Relaxed structures from a DFT study of randomly placed interstitial B atoms in W (Im-3m); 12.0 per 100 lattice sites

They can include metastable forms, forms that only their symmetry keeps from distorting, and reference structures, such as a clean host or a free molecule. Many lattices were held, and may come from another functional. Learned potentials proposed many of the starting structures, and made any amorphous part.

A periodic cell (24 B and 200 W atoms), relaxed in PBEsol with the lattice free:
224
Lattice="-3.2294 -6.4135 -12.8658 3.1843 -12.8079 6.4349 -14.5007 -1.64 4.8348" pbc="T T T"
W -4.959 -8.046 -11.304
W -3.509 -6.595 -9.748
W -6.555 -6.485 -9.677
W -6.477 -9.578 -9.621
W -3.234 -9.642 -9.578
W -7.972 -11.174 -8.096
W -4.973 -4.956 -8.095
W -4.87 -11.197 -8.043
W -10.892 -8.057 -8.002
W -4.858 -8.073 -8.019
B -12.941 -8.023 -8.014
W -7.988 -8.037 -8.029
W -14.969 -7.861 -7.973
W -1.947 -14.339 -7.939
W -1.695 -11.263 -7.939
W -9.571 -12.739 -6.861
W -12.642 -6.369 -6.564
B -1.541 -4.85 -6.627
W -3.473 -16.027 -6.478
W -6.491 -12.796 -6.493
W -12.917 -9.671 -6.503
W -6.418 -6.455 -6.461
W -9.568 -6.366 -6.488
W -3.182 -6.423 -6.486
W -0.112 -19.195 -6.389
W -12.865 -12.858 -6.438
W -3.382 -12.752 -6.41
W -16.122 -9.89 -6.378
W -9.602 -9.667 -6.435
W -6.432 -9.611 -6.445
W -3.23 -9.587 -6.422
W -0.576 -16.068 -6.283
B -16.324 -7.775 -6.201
W -11.004 -14.26 -5.222
W -14.312 -7.661 -5.13
B -3.207 -3.261 -4.954
W -1.974 -17.782 -4.916
W -4.957 -17.654 -4.915
W -8.07 -17.649 -4.94
W -8.062 -14.398 -4.912
W -4.995 -14.432 -4.915
W -11.201 -11.28 -4.862
W -4.948 -11.163 -4.877
B -14.578 -9.675 -4.914
W -11.208 -8.064 -4.892
W -7.976 -8.094 -4.882
W -4.773 -4.851 -4.887
W -7.952 -4.849 -4.881
W -1.878 -14.297 -4.781
B -9.537 -12.736 -4.816
W -14.508 -11.706 -4.768
W -8.042 -11.211 -4.803
W -1.669 -11.194 -4.781
W -4.838 -8.017 -4.844
W -1.655 -8.01 -4.8
W -14.64 -14.547 -4.641
W -1.667 -4.787 -4.561
W -16.245 -6.778 -3.829
W -12.431 -15.841 -3.561
W -12.886 -9.652 -3.622
W -9.57 -6.531 -3.591
W -0.622 -16.28 -3.431
W -6.393 -19.224 -3.282
W -3.443 -16.051 -3.301
W -6.465 -16.007 -3.336
W -9.587 -15.943 -3.288
W -3.719 -12.784 -3.259
W -16.097 -9.736 -3.26
W -3.335 -9.64 -3.274
W -6.445 -6.455 -3.258
W -6.354 -3.342 -3.294
W -9.746 -19.238 -3.185
W -6.556 -12.819 -3.219
B -1.705 -12.738 -3.224
W -9.668 -9.649 -3.225
W -6.486 -9.613 -3.209
W -12.851 -6.479 -3.184
W -3.311 -6.438 -3.216
W -13.046 -18.581 -3.053
B -11.128 -14.284 -3.146
W -12.843 -12.887 -3.087
W -0.068 -9.563 -3.098
W 0.293 -12.506 -2.96
B -14.339 -16.328 -2.947
W -3.256 -3.292 -2.884
W -9.71 -12.838 -2.805
B 0.185 -14.61 -2.304
W -7.991 -17.602 -2.029
W -4.852 -17.656 -1.669
W -4.884 -14.53 -1.666
W -1.892 -14.352 -1.724
W -4.949 -8.008 -1.651
W -11.036 -17.511 -1.602
B -13.121 -16.58 -1.612
W -7.971 -14.479 -1.604
W -14.511 -11.224 -1.577
W -4.911 -11.168 -1.628
W -1.719 -11.228 -1.592
W -11.367 -11.089 -1.597
B -12.939 -9.567 -1.604
W -14.514 -8.056 -1.599
W -2.033 -8.072 -1.608
W -11.284 -8.028 -1.562
W -8.104 -8.003 -1.617
B -9.701 -6.464 -1.606
W -8.091 -4.904 -1.601
W -4.897 -4.872 -1.593
W -14.521 -14.541 -1.505
W -8.043 -11.22 -1.511
B -0.01 -8.02 -1.512
W -14.417 -4.932 -1.51
W -11.271 -4.877 -1.47
W -1.641 -4.865 -1.508
W -1.589 -1.665 -1.544
W -11.517 -14.731 -1.198
W 0.129 -16.089 -0.572
W -12.909 -18.52 -0.096
W -3.212 -16.092 -0.092
B -7.933 -17.612 -0.017
W -9.537 -16.068 0.049
W -6.379 -16.091 -0.008
B -8.09 -12.979 -0.044
W -6.078 -12.912 -0.014
W -10.103 -12.848 0
W -3.222 -12.831 -0.021
W 0.026 -12.838 -0.009
W -3.37 -9.701 -0.033
W -9.687 -9.597 -0.005
W -6.458 -9.58 -0.024
W 0.026 -9.645 -0.006
W -6.422 -6.368 -0.032
W -3.265 -6.392 0.037
W -0.024 -3.253 0.016
W -6.487 -3.235 0.026
W -3.305 -3.203 0.019
W -12.988 -12.744 0.056
W -12.914 -6.455 0.112
W -0.047 -6.461 0.053
W -9.655 -3.207 0.084
W -12.942 -9.619 0.417
W -9.727 -6.265 0.378
W -13.13 -15.977 0.531
B -7.989 -9.643 1.436
W -4.726 -14.558 1.535
W -1.604 -14.549 1.451
W -1.746 -8.442 1.518
W -8.041 -14.544 1.6
W 1.609 -14.531 1.583
W -1.613 -11.35 1.599
W -4.829 -7.975 1.551
W -8.017 -7.606 1.619
B -1.652 -6.45 1.58
W -4.829 -4.777 1.593
W -1.65 -4.455 1.632
W -4.87 -1.628 1.6
W -11.009 -17.548 1.713
W -7.961 -11.66 1.653
W -11.271 -11.284 1.672
W -4.843 -11.279 1.65
W 1.51 -11.261 1.678
W -11.299 -7.949 1.67
W -14.514 -4.889 1.698
W -11.349 -4.805 1.729
W -8.033 -4.689 1.695
W -11.174 -14.4 1.755
W -14.563 -8.07 1.76
W -8.076 -17.633 1.991
W -8.093 -1.639 2.048
B -13.135 -17.492 2.176
W -9.594 -9.621 2.807
W -6.485 -9.28 3.081
W -6.407 -16.166 3.247
W -6.431 -13.298 3.219
W -0.05 -13.287 3.177
W -3.202 -12.908 3.153
B -6.437 -11.286 3.229
B -0.108 -11.293 3.195
W -3.298 -9.671 3.207
W -0.077 -9.287 3.225
W -3.214 -6.386 3.155
W -6.372 -6.297 3.162
W -0.126 -6.341 3.189
W -6.347 -3.236 3.216
W -12.486 -9.666 3.331
W -12.9 -6.508 3.309
W -9.696 -6.37 3.322
W -12.931 -3.498 3.319
W -9.794 -3.229 3.346
W -9.588 -16.004 3.395
W -9.627 -12.877 3.356
W -12.742 -12.758 3.424
W -12.457 -15.821 3.47
W -4.741 -14.611 4.505
W -1.699 -11.277 4.748
W -4.816 -8.036 4.736
W -1.724 -14.488 4.837
W -8.024 -11.256 4.798
W -4.866 -11.302 4.76
W 1.406 -11.272 4.777
B -9.602 -9.664 4.807
W -8.114 -8.036 4.754
W -1.755 -7.991 4.807
W -8.062 -4.781 4.793
W -8.076 -14.492 4.949
W -11.214 -8.055 4.934
W -11.286 -4.927 4.895
W -11.158 -11.243 4.981
W -11.162 -14.355 5.055
W -6.384 -9.659 6.311
W -6.42 -12.924 6.447
W -3.316 -12.894 6.398
W -0.157 -12.892 6.37
W -3.297 -9.649 6.362
B -4.872 -14.479 6.5
W -12.899 -9.639 6.476
W -12.945 -6.526 6.478
W -9.697 -16.07 6.561
W -9.671 -12.801 6.598
W -9.643 -9.599 6.793
W -7.895 -11.273 7.967
W -11.344 -14.467 8.129
W -11.481 -11.193 8.096
W -8.175 -14.416 8.171
B -9.858 -14.223 9.639

A periodic cell (24 B and 200 W atoms), relaxed in PBEsol with the lattice free:
224
Lattice="0.0208 -6.5003 -12.8749 -12.7607 -6.457 3.2179 -6.4051 12.9745 -6.4139" pbc="T T T"
W -8.033 4.839 -17.661
W -6.371 3.202 -16.452
W -12.757 3.056 -16.243
W -9.625 3.29 -16.134
W -6.34 6.472 -16.112
W -15.92 0.017 -16.02
W -12.838 -0.039 -16.04
W -9.475 0.441 -16.007
W -11.05 -1.623 -14.777
W -11.463 4.851 -14.696
W -14.355 -1.666 -14.46
W -4.845 -1.548 -14.542
W -17.584 1.597 -14.478
W -14.342 1.603 -14.467
W -7.509 4.801 -14.451
B -9.495 4.866 -14.521
W -17.467 -1.612 -14.397
W -7.918 -1.524 -14.401
B -6.35 0.043 -14.433
W -11.221 1.614 -14.427
W -4.714 1.551 -14.388
W -7.813 1.662 -14.353
B -6.144 3.137 -14.424
W -9.649 3.248 -12.956
W -9.655 6.498 -12.983
W -15.905 -3.238 -12.856
W -15.908 -0.016 -12.861
B -12.793 1.533 -12.869
W -15.956 3.156 -12.92
W -6.427 9.631 -12.901
W -9.552 -6.461 -12.842
W -12.708 -3.301 -12.82
W -9.542 -3.279 -12.818
W -3.152 -3.256 -12.828
W -6.398 -3.172 -12.792
B -11.04 -1.769 -12.794
W -12.715 -0.448 -12.85
W -3.211 -0.447 -12.805
W -9.586 -0.027 -12.793
B -3.17 1.565 -12.785
W -12.819 3.51 -12.791
W -6.303 6.512 -12.83
W -6.39 0.028 -12.387
W -6.306 3.252 -12.406
W -14.396 -8.02 -11.406
W -7.95 -8.081 -11.321
W -11.165 -8.027 -11.307
W -4.785 -7.717 -11.338
W -7.995 -4.854 -11.262
W -1.566 -4.885 -11.284
W -4.762 -4.752 -11.275
W -17.463 -1.594 -11.272
W -17.526 1.583 -11.282
W -14.351 1.571 -11.286
W -11.236 1.614 -11.275
W -8.402 4.957 -11.329
W -7.986 8.093 -11.316
B -12.801 -6.483 -11.245
W -14.383 -4.903 -11.208
W -11.223 -4.927 -11.211
W -8.028 -1.665 -11.169
W -14.319 -1.64 -11.219
W -8.093 1.648 -11.189
W -14.449 4.765 -11.164
W -11.22 4.88 -11.235
B -6.385 5.047 -11.205
W -4.813 -1.659 -11.12
W -1.713 -1.729 -11.084
W -4.643 1.659 -11.106
W -4.381 4.88 -11.011
W -11.168 -1.659 -10.805
W -12.876 -9.344 -9.774
W -6.374 -6.34 -9.785
W -9.566 -9.764 -9.722
W -9.597 -6.553 -9.665
W -3.148 -6.466 -9.654
W -15.962 3.176 -9.693
W -12.845 3.214 -9.671
W -9.707 3.264 -9.713
W -6.73 3.485 -9.692
W -12.884 6.514 -9.68
W -9.607 6.606 -9.704
W -6.388 6.56 -9.675
W -6.299 9.723 -9.677
B -12.752 -11.323 -9.62
W -9.594 -3.357 -9.63
W -12.796 -3.258 -9.551
W -3.209 -3.293 -9.588
W -6.356 -3.249 -9.649
W -15.873 -2.87 -9.627
W -15.907 0.075 -9.626
W -12.784 0.059 -9.6
W -9.574 0.08 -9.574
W -3.192 -0.056 -9.526
W -6.446 0.024 -9.532
B -4.72 3.251 -9.533
W -12.878 -6.451 -9.242
W -7.631 -8.152 -8.36
W -17.545 4.8 -8.431
W -11.247 4.924 -8.431
B -9.583 -8.289 -8.19
W -7.951 -4.982 -8.081
W -11.153 -4.85 -8.061
W -1.583 -4.924 -8.051
W -8.01 -1.951 -8.137
W -4.796 1.628 -8.052
W -11.215 1.711 -8.066
W -14.409 4.854 -8.071
W -8.068 5.021 -8.063
W -11.263 8.071 -8.115
W -7.977 8.109 -8.064
W -11.557 -8.211 -7.952
W -14.371 -4.848 -7.967
W -4.812 -4.833 -8.037
W -1.635 -1.708 -7.994
W -4.798 -1.606 -7.989
W -14.238 -1.494 -7.974
W -11.173 -1.522 -7.969
B -8.021 0.05 -8.009
W -17.514 1.639 -8.05
W -14.348 1.668 -8.049
W -8.071 2.062 -8.022
W -4.71 4.901 -8.035
B -9.501 -4.919 -6.618
W -9.55 -6.978 -6.514
B -6.394 -4.804 -6.503
W -6.44 0.111 -6.502
W -9.603 0.175 -6.476
W -12.778 3.312 -6.451
W -6.4 3.364 -6.487
W -12.856 6.42 -6.491
W -9.62 6.485 -6.521
W -6.373 6.524 -6.549
W -6.425 9.646 -6.481
W -12.818 -9.826 -6.369
W -6.367 -6.818 -6.433
W -3.191 -3.241 -6.425
W -12.659 -3.149 -6.422
W -3.186 -0.06 -6.35
W -12.733 0.12 -6.431
W -15.857 0.166 -6.366
W -3.1 2.805 -6.391
W -15.948 3.288 -6.447
W -9.674 3.363 -6.419
B -17.526 4.836 -6.439
B -11.244 4.927 -6.436
W -9.61 9.69 -6.419
W -12.832 -6.553 -6.35
W -15.46 -3.229 -6.278
W -9.604 -2.87 -6.333
W -6.489 -2.805 -6.27
W -15.971 6.391 -6.334
W -6.473 12.606 -6.333
W -11.129 -4.938 -5.215
W -8.015 -5.173 -5.045
W -11.211 -8.226 -4.892
W -4.858 -4.845 -4.883
W -1.492 -1.639 -4.864
W -8.025 1.745 -4.888
W -7.998 4.92 -4.91
W -4.753 4.864 -4.923
W -11.237 7.729 -4.892
W -8.012 8.12 -4.938
W -4.75 8.152 -4.855
B -11.176 9.734 -4.863
W -14.244 -4.963 -4.799
B -8.151 -3.144 -4.816
W -11.212 -1.468 -4.763
W -17.555 1.701 -4.838
W -14.321 1.723 -4.84
W -11.205 1.678 -4.844
W -5.162 1.668 -4.809
W -14.35 4.86 -4.767
W -14.421 8.06 -4.812
W -4.747 -1.602 -4.727
W -14.291 -1.492 -4.747
W -8.04 -1.111 -4.716
B -3.147 1.478 -4.699
W -11.141 4.863 -4.456
W -17.489 4.829 -4.439
W -6.373 6.539 -3.613
W -12.702 -6.512 -3.274
W -9.608 -6.467 -3.262
B -4.84 -3.35 -3.327
W -12.665 -3.221 -3.254
W -2.817 -3.231 -3.278
B -15.929 -1.637 -3.278
W -12.748 0.076 -3.253
W -3.165 3.236 -3.304
B -11.165 -4.87 -3.188
W -6.85 -3.261 -3.155
W -9.671 -3.236 -3.195
W -3.171 0.001 -3.162
W -15.922 0.391 -3.241
W -9.517 2.909 -3.184
W -12.793 3.219 -3.186
W -15.9 3.281 -3.172
W -6.448 3.339 -3.244
B -9.321 4.932 -3.21
W -9.625 0.049 -3.119
W -6.369 0.048 -3.089
W -4.807 -1.987 -1.651
W -14.38 -1.632 -1.692
W -13.895 -4.908 -1.557
W -8.071 -4.908 -1.555
W -1.588 -1.675 -1.578
W -11.15 -1.612 -1.598
B -4.755 0.046 -1.595
W -1.54 1.646 -1.592
W -14.358 1.702 -1.583
W -11.161 1.653 -1.584
W -4.796 2.08 -1.598
W -8.021 -1.541 -1.546
W -7.939 1.68 -1.541
W -11.11 -4.839 -1.155
W -12.77 0.038 -0.37
W -15.96 0.026 -0.092
W -6.42 -3.307 0.014
W -12.738 -3.125 0.017
W -6.381 0.103 -0.043
W -3.19 0.067 -0.049
W -12.715 -6.609 0.122
W -9.534 -3.182 0.067
W -11.21 -4.858 1.725

A periodic cell (24 B and 200 W atoms), relaxed in PBEsol with the lattice free:
224
Lattice="0.0078 12.794 6.5295 0.0238 6.3739 -13.0125 -15.9948 -0.0198 0.0199" pbc="T T T"
B -1.411 6.39 -11.512
W -4.828 7.919 -11.406
W -8.078 8.006 -11.411
W -1.481 8.393 -11.377
B -3.336 9.471 -11.395
W -14.351 8.069 -11.298
W -11.19 8.021 -10.975
W -6.772 6.4 -9.889
W -12.807 5.926 -9.761
W -15.891 6.304 -9.808
W -9.681 6.279 -9.789
B -4.745 6.367 -9.804
W -2.733 6.375 -9.803
W -6.41 9.572 -9.779
B -4.784 11.136 -9.753
W -15.895 9.645 -9.718
W -9.559 9.655 -9.747
W -12.727 9.947 -9.729
W -3.243 12.765 -9.653
B -12.834 7.938 -9.622
W -12.788 12.747 -9.512
W -3.255 9.625 -9.36
W -8.08 4.59 -8.564
W -14.398 14.451 -8.499
W -4.74 4.754 -8.244
W -4.866 7.874 -8.187
B -9.56 14.347 -8.159
W -11.205 4.645 -8.119
W -14.424 4.707 -8.055
W -1.559 4.747 -8.084
W -14.359 7.867 -8.147
W -11.135 7.884 -8.097
W -8.082 8.037 -8.127
W -1.511 7.979 -8.1
W -14.405 11.218 -8.107
W -7.933 11.165 -8.145
W -1.527 11.154 -8.099
W -11.102 11.29 -8.123
B -6.418 12.652 -8.07
W -1.141 14.242 -8.092
B -3.108 14.341 -8.098
W -11.533 14.395 -8.083
W -7.609 14.411 -8.027
W -5.08 14.344 -7.942
W -4.919 11.215 -7.708
W -6.496 6.227 -6.922
W -12.705 9.578 -6.875
B -1.58 9.486 -6.608
W -9.57 15.973 -6.569
B -12.779 17.595 -6.573
W -3.187 3.214 -6.503
W -0.029 3.211 -6.458
B -7.896 4.623 -6.539
W -9.569 5.955 -6.533
W -12.76 6.315 -6.511
W -15.965 6.357 -6.489
W -3.199 6.354 -6.535
B -9.595 7.957 -6.47
W -9.628 9.966 -6.474
W -9.483 12.818 -6.531
B -14.506 14.161 -6.469
W -15.936 15.899 -6.463
W -3.157 15.92 -6.507
W -3.095 19.157 -6.479
W -9.511 3.149 -6.432
W -12.832 3.24 -6.427
W -3.593 9.421 -6.423
W -15.566 9.54 -6.449
W -6.54 9.528 -6.422
W -12.873 12.651 -6.408
W -3.178 12.822 -6.426
W -12.978 15.602 -6.36
W -6.361 16.048 -6.356
W -15.93 12.647 -6.319
W -6.433 12.738 -6.042
W -1.622 11.076 -5.197
W -11.126 14.241 -5.196
W -11.216 17.476 -4.973
W -8.046 17.57 -4.982
W -14.42 4.807 -4.88
W -1.607 4.834 -4.906
W -4.799 4.85 -4.902
B -6.413 6.425 -4.914
W -11.171 8.002 -4.893
W -1.579 7.988 -4.927
W -8.039 14.419 -4.853
W -1.532 17.165 -4.853
W -14.377 17.482 -4.924
W -4.734 17.603 -4.851
W -11.207 4.771 -4.849
W -4.877 7.943 -4.767
W -14.283 7.953 -4.84
W -8.037 7.959 -4.85
B -12.743 9.562 -4.845
W -1.555 14.254 -4.772
W -4.7 14.423 -4.808
W -14.334 11.118 -4.677
W -8.036 11.122 -4.734
W -4.755 11.109 -4.723
W -11.235 11.164 -4.736
W -7.879 4.875 -4.519
W -14.433 14.243 -4.413
W -6.367 12.797 -3.463
W -12.841 3.246 -3.307
W -9.553 3.228 -3.253
W -3.164 3.243 -3.338
W -0.03 3.236 -3.299
W -12.793 6.386 -3.335
W -3.186 6.438 -3.281
W -0.018 6.424 -3.308
W -9.682 15.852 -3.329
W -6.354 15.923 -3.289
W -6.327 3.258 -3.189
W -9.581 6.421 -3.224
W -9.59 9.627 -3.176
W -6.387 9.608 -3.157
W -3.165 9.597 -3.196
W -0.024 9.604 -3.191
B -1.607 11.157 -3.188
W -3.154 12.75 -3.172
W -9.587 12.794 -3.153
B -11.217 14.282 -3.194
W -3.149 15.912 -3.182
W -0.051 12.706 -3.084
W -12.755 15.847 -3.145
W 0.023 15.915 -3.116
W -12.76 12.738 -3.038
W -6.36 6.473 -2.879
W -12.79 9.6 -2.817
W -11.188 1.609 -1.998
W -14.404 1.626 -1.703
W -1.534 1.585 -1.7
W -14.434 4.77 -1.746
W -11.116 4.752 -1.731
W -4.757 4.812 -1.701
W -1.581 4.852 -1.741
W -11.062 7.97 -1.672
W -8.053 1.631 -1.589
W -4.762 1.602 -1.606
W -7.995 4.789 -1.57
W -14.494 7.94 -1.647
W -1.606 8.021 -1.638
W -7.993 8.06 -1.581
W -4.758 8.077 -1.584
W -7.929 14.331 -1.588
W -4.774 14.369 -1.575
W -7.935 11.22 -1.528
W -4.802 11.229 -1.505
B -6.354 12.801 -1.483
W -14.441 14.388 -1.454
W -1.606 14.37 -1.511
W -14.408 11.175 -1.396
W -11.15 11.198 -1.447
W -1.628 11.193 -1.174
W -11.111 14.398 -1.196
W -12.739 6.322 -0.513
W -3.122 3.166 -0.421
W -15.945 3.239 -0.084
W -12.73 3.236 -0.132
W -6.463 3.151 -0.072
W -0.042 6.347 -0.052
W -9.546 6.371 -0.059
W -3.195 6.438 -0.131
W -15.938 0.017 -0.012
W -9.652 0.035 -0.009
W -6.437 0.006 -0.009
W -12.83 0.425 0.019
B -11.113 1.702 0.02
W -9.614 3.223 -0.005
W -6.416 6.404 -0.041
W -9.539 9.589 0.034
W -6.375 9.599 0.03
W -6.337 15.968 0.013
W -12.744 9.068 0.087
W -0.031 9.538 0.07
W -3.218 9.575 0.086
B -12.762 11.071 0.117
W -9.481 12.786 0.117
W -3.234 12.848 0.132
W -0.01 12.852 0.118
W -12.838 13.093 0.156
W -6.358 12.806 0.504
W -4.788 4.669 1.2
B -0.028 4.728 1.543
W -14.006 4.917 1.46
B -12.664 6.632 1.482
W -7.981 7.945 1.541
W -4.725 7.922 1.516
W -7.996 4.76 1.569
W -2.032 4.841 1.614
W -11.104 4.907 1.569
W -14.486 7.935 1.643
W -1.651 7.935 1.585
W -11.103 11.27 1.6
W -10.994 7.943 1.657
W -7.949 11.144 1.74
W -14.388 11.214 1.65
W -1.665 11.276 1.697
W -14.442 14.434 1.728
W -11.15 14.431 1.711
W -1.594 14.428 1.681
W -7.985 14.481 1.717
W -4.714 14.49 1.703
W -4.762 11.157 1.772
W -6.317 6.276 2.9
W -0.055 6.298 3.099
W -6.321 9.221 3.088
B -14.376 9.673 3.127
W -0.404 9.645 3.194
W -12.348 9.661 3.157
W -9.489 6.42 3.253
W -9.478 9.547 3.31
W -3.249 9.508 3.341
B -6.366 11.199 3.334
W -12.808 12.801 3.252
W -9.521 12.786 3.285
W -3.191 12.812 3.335
W -0.029 12.806 3.281
W -6.391 13.194 3.361
W -14.361 11.142 4.856
W -7.936 11.191 4.881
W -4.82 11.186 4.923
W -1.608 11.202 4.946
W -11.185 11.252 4.902
